Relaxed structures from a DFT study of a free-standing (-101) film of 8 cation layers cut from monoclinic (P21/c) Hf0.5Zr0.5O2; Hf and Zr in alternate planes, with 3 H2O taken up on each face per 35 Å² cell

They can include metastable forms, forms that only their symmetry keeps from distorting, and reference structures, such as a clean host or a free molecule. Many lattices were held, and may come from another functional. Learned potentials proposed many of the starting structures, and made any amorphous part.

A film (12 H, 8 Hf, 38 O and 8 Zr atoms), relaxed in r2SCAN+rVV10:
66
Lattice="5.2088 0 0 0 6.7262 0 0 0 33.4" pbc="T T F"
H 1.39 1.206 7.007
H 3.226 1.251 7.748
O 4.151 1.641 7.734
O 1.658 0.73 7.8
H 3.974 2.622 7.825
H 3.312 4.771 7.801
O 3.542 4.08 8.43
H 1.921 3.397 8.696
O 0.986 3.143 8.867
H 3.162 6.515 9.064
Hf 0.375 1.131 9.401
O 3.869 6.434 9.725
O 1.113 5.921 9.828
Zr 4.955 4.411 9.977
O 4.327 2.458 10.514
O 1.722 1.37 10.885
Zr 2.342 6.122 11.503
O 1.364 4.11 11.652
O 3.898 4.646 11.805
Hf 2.876 2.644 11.967
O 3.532 0.721 12.573
O 0.908 6.296 12.898
Hf 0.246 4.354 13.455
O 1.291 2.382 13.603
O 3.963 2.889 13.814
Zr 4.996 0.895 13.994
O 4.304 5.658 14.578
O 1.707 4.56 14.847
Zr 2.389 2.609 15.441
O 1.355 0.617 15.607
O 3.884 1.11 15.824
Hf 2.838 5.86 15.971
O 3.481 3.927 16.59
O 0.876 2.788 16.808
Hf 0.233 0.856 17.428
O 1.28 5.605 17.575
O 3.959 6.098 17.792
Zr 4.994 4.106 17.958
O 4.312 2.156 18.554
O 1.7 1.058 18.821
Zr 2.391 5.82 19.405
O 1.358 3.827 19.586
O 3.894 4.334 19.795
Hf 2.85 2.362 19.944
O 3.511 0.42 20.501
O 0.925 5.995 20.824
Hf 0.27 4.072 21.432
O 1.293 2.07 21.594
O 3.967 2.607 21.747
Zr 4.945 0.594 21.896
O 4.324 5.348 22.514
O 1.721 4.259 22.885
Zr 2.35 2.306 23.422
O 3.716 0.796 23.571
O 1.264 0.283 23.674
Hf 2.978 5.586 23.999
H 0.557 0.204 24.335
O 3.59 3.574 24.53
H 4.525 3.321 24.702
O 0.937 2.638 24.969
H 0.707 1.948 25.599
H 1.367 4.096 25.574
O 4.26 5.989 25.599
O 1.545 5.077 25.665
H 0.62 5.467 25.651
H 3.993 5.513 26.393

A film (12 H, 8 Hf, 38 O and 8 Zr atoms), relaxed in r2SCAN+rVV10:
66
Lattice="5.2088 0 0 0 6.7262 0 0 0 33.4" pbc="T T F"
H 1.378 1.198 6.979
H 3.214 1.241 7.724
O 4.139 1.63 7.712
O 1.645 0.721 7.771
H 3.962 2.612 7.804
H 3.309 4.758 7.774
O 3.534 4.069 8.407
H 1.911 3.387 8.67
O 0.976 3.134 8.841
H 3.155 6.501 9.041
Hf 0.366 1.121 9.374
O 3.861 6.423 9.703
O 1.104 5.911 9.8
Zr 4.948 4.4 9.955
O 4.32 2.446 10.494
O 1.716 1.36 10.855
Zr 2.331 6.112 11.478
O 1.355 4.102 11.625
O 3.888 4.636 11.785
Hf 2.864 2.635 11.944
O 3.513 0.71 12.559
O 0.887 6.29 12.863
Hf 0.235 4.347 13.432
O 1.278 2.378 13.575
O 3.952 2.881 13.794
Zr 4.987 0.887 13.972
O 4.309 5.647 14.575
O 1.715 4.559 14.807
Zr 2.379 2.607 15.416
O 1.349 0.618 15.574
O 3.874 1.104 15.809
Hf 2.823 5.855 15.955
O 3.446 3.918 16.596
O 0.834 2.795 16.752
Hf 0.218 0.855 17.395
O 1.262 5.618 17.538
O 3.948 6.097 17.784
Zr 4.993 4.11 17.934
O 4.344 2.147 18.57
O 1.738 1.075 18.738
Zr 2.384 5.846 19.391
O 1.353 3.856 19.527
O 3.872 4.326 19.782
Hf 2.825 2.358 19.902
O 3.423 0.432 20.572
O 0.821 6.016 20.721
Hf 0.208 4.104 21.359
O 1.218 2.15 21.474
O 3.912 2.612 21.775
Zr 4.983 0.59 21.96
O 4.294 5.352 22.532
O 1.7 4.287 22.786
Zr 2.365 2.245 23.257
O 1.376 0.383 23.375
O 3.803 0.86 23.7
Hf 2.788 5.656 23.864
O 3.533 3.561 24.568
H 5.16 2.773 24.715
O 0.907 2.694 24.955
H 4.473 0.194 25.279
H 1.125 3.624 25.269
H 3.33 3.511 25.507
O 1.539 5.178 25.56
H 5.181 5.593 25.589
O 4.268 6.022 25.605
H 1.923 5.363 26.421

A film (12 H, 8 Hf, 38 O and 8 Zr atoms), relaxed in r2SCAN+rVV10:
66
Lattice="5.2088 0 0 0 6.7262 0 0 0 33.3" pbc="T T F"
H 1.387 1.198 6.99
H 3.221 1.241 7.734
O 4.146 1.63 7.721
O 1.654 0.721 7.782
H 3.969 2.611 7.812
H 3.308 4.759 7.786
O 3.538 4.069 8.416
H 1.917 3.387 8.68
O 0.982 3.134 8.848
H 3.159 6.504 9.049
Hf 0.372 1.122 9.384
O 3.866 6.423 9.71
O 1.11 5.911 9.81
Zr 4.953 4.4 9.961
O 4.327 2.447 10.502
O 1.723 1.361 10.864
Zr 2.339 6.112 11.485
O 1.362 4.102 11.634
O 3.895 4.637 11.792
Hf 2.871 2.635 11.954
O 3.521 0.71 12.566
O 0.896 6.289 12.873
Hf 0.243 4.347 13.441
O 1.286 2.377 13.585
O 3.959 2.881 13.803
Zr 4.994 0.886 13.98
O 4.313 5.648 14.58
O 1.719 4.558 14.82
Zr 2.387 2.606 15.425
O 1.357 0.617 15.585
O 3.882 1.103 15.818
Hf 2.831 5.853 15.966
O 3.46 3.918 16.601
O 0.849 2.793 16.769
Hf 0.228 0.854 17.407
O 1.273 5.616 17.552
O 3.957 6.096 17.795
Zr 5.002 4.109 17.947
O 4.349 2.146 18.578
O 1.744 1.07 18.755
Zr 2.394 5.844 19.406
O 1.359 3.856 19.543
O 3.878 4.326 19.794
Hf 2.831 2.359 19.913
O 3.44 0.431 20.588
O 0.831 6.01 20.739
Hf 0.225 4.1 21.382
O 1.231 2.144 21.476
O 3.926 2.613 21.78
Zr 5.004 0.597 21.964
O 4.298 5.365 22.569
O 1.695 4.258 22.802
O 1.447 0.373 23.341
Zr 2.404 2.248 23.269
O 3.891 0.905 23.76
Hf 2.807 5.666 23.889
H 5.162 1.915 24.605
O 3.304 3.625 24.647
O 0.776 2.403 24.862
H 0.566 3.338 25.046
O 1.015 5.16 25.465
H 0.071 5.513 25.539
H 3.449 3.585 25.594
O 3.683 5.892 25.795
H 3.813 0.106 25.956
H 1.448 5.328 26.31
